Relaxed structures from a DFT study of N2H4 adsorbed on fluorinated monoclinic HfO2(001), with 7.6 bridging F per nm²

They can include metastable forms and reference structures, such as a clean host or a free molecule. Learned potentials proposed many of the starting structures, and made any amorphous part.

A slab (F16H4Hf32N2O56), relaxed in r2SCAN+rVV10 with the first 28 atoms held:
110
Lattice="10.179 0 0 0 10.3684 0 0 0 27" pbc="T T F"
F 4.031 1.17 5
F 9.121 1.17 5
F 4.032 6.354 5
F 9.121 6.354 5
O 4.256 3.743 5.235
O 9.346 3.743 5.235
O 4.256 8.927 5.235
O 9.346 8.927 5.235
F 1.398 0.967 5.609
F 6.487 0.967 5.609
F 1.398 6.151 5.609
F 6.488 6.151 5.609
Hf 3.034 4.912 6.149
Hf 8.123 4.912 6.149
Hf 3.034 10.096 6.149
Hf 8.123 10.096 6.149
Hf 0.001 2.387 6.374
Hf 5.09 2.387 6.374
Hf 0.001 7.572 6.374
Hf 5.09 7.572 6.374
O 1.676 3.53 6.748
O 6.765 3.53 6.748
O 1.676 8.714 6.748
O 6.765 8.714 6.748
O 3.606 1.24 7.465
O 8.695 1.24 7.466
O 3.606 6.424 7.466
O 8.695 6.424 7.465
O 4.035 3.889 7.775
O 9.129 3.889 7.772
O 4.037 9.072 7.769
O 9.127 9.073 7.767
O 0.852 1.599 8.262
O 5.944 1.596 8.259
O 0.854 6.781 8.267
O 5.941 6.781 8.264
Hf 2.455 2.779 8.671
Hf 7.55 2.773 8.663
Hf 2.461 7.959 8.666
Hf 7.55 7.955 8.662
Hf 4.705 0.228 9.11
Hf 9.795 0.227 9.109
Hf 4.706 5.411 9.115
Hf 9.807 5.406 9.12
O 6.362 4.221 9.445
O 1.268 9.402 9.448
O 6.355 9.399 9.447
O 1.276 4.217 9.469
O 3.138 1.329 10.055
O 8.23 1.324 10.051
O 3.139 6.509 10.062
O 8.232 6.508 10.057
O 8.71 3.844 10.347
O 3.613 9.029 10.343
O 8.701 9.03 10.337
O 3.62 3.853 10.362
O 0.4 0.958 10.946
O 5.484 0.955 10.941
O 0.395 6.13 10.967
O 5.484 6.132 10.956
Hf 7.138 4.938 11.283
Hf 2.07 4.955 11.324
Hf 2.052 10.13 11.283
Hf 7.134 10.131 11.276
Hf 4.292 2.405 11.739
Hf 9.402 2.405 11.733
Hf 4.279 7.572 11.741
Hf 9.373 7.581 11.725
O 5.938 3.532 12.103
O 0.839 3.564 12.14
O 0.803 8.756 12.116
O 5.901 8.753 12.126
O 2.709 1.29 12.639
O 7.824 1.279 12.629
O 7.782 6.468 12.643
O 2.696 6.492 12.658
O 8.261 3.937 12.928
O 3.146 9.126 12.919
O 8.243 9.118 12.915
O 3.182 3.946 12.974
O 5.096 1.6 13.626
O 10.167 1.66 13.664
O 5.047 6.856 13.655
O 10.108 6.864 13.666
Hf 6.776 2.731 13.988
Hf 1.68 2.788 14.028
Hf 1.642 7.957 13.998
Hf 6.744 7.965 13.988
Hf 3.717 0.262 14.245
Hf 8.824 0.255 14.249
Hf 8.783 5.448 14.261
Hf 3.728 5.48 14.4
F 5.357 4.065 14.707
F 0.262 4.231 14.76
F 0.297 9.418 14.779
F 5.376 9.4 14.778
O 2.511 1.429 15.183
O 7.596 1.4 15.182
O 2.366 6.608 15.196
O 7.501 6.578 15.19
F 7.801 3.981 15.395
F 7.838 9.142 15.38
F 2.764 9.152 15.395
F 2.695 3.984 15.453
H 5.848 5.83 16.159
N 4.853 5.892 16.393
H 3.913 7.648 16.561
H 4.664 5.136 17.048
N 4.607 7.134 17.095
H 5.469 7.668 17.104
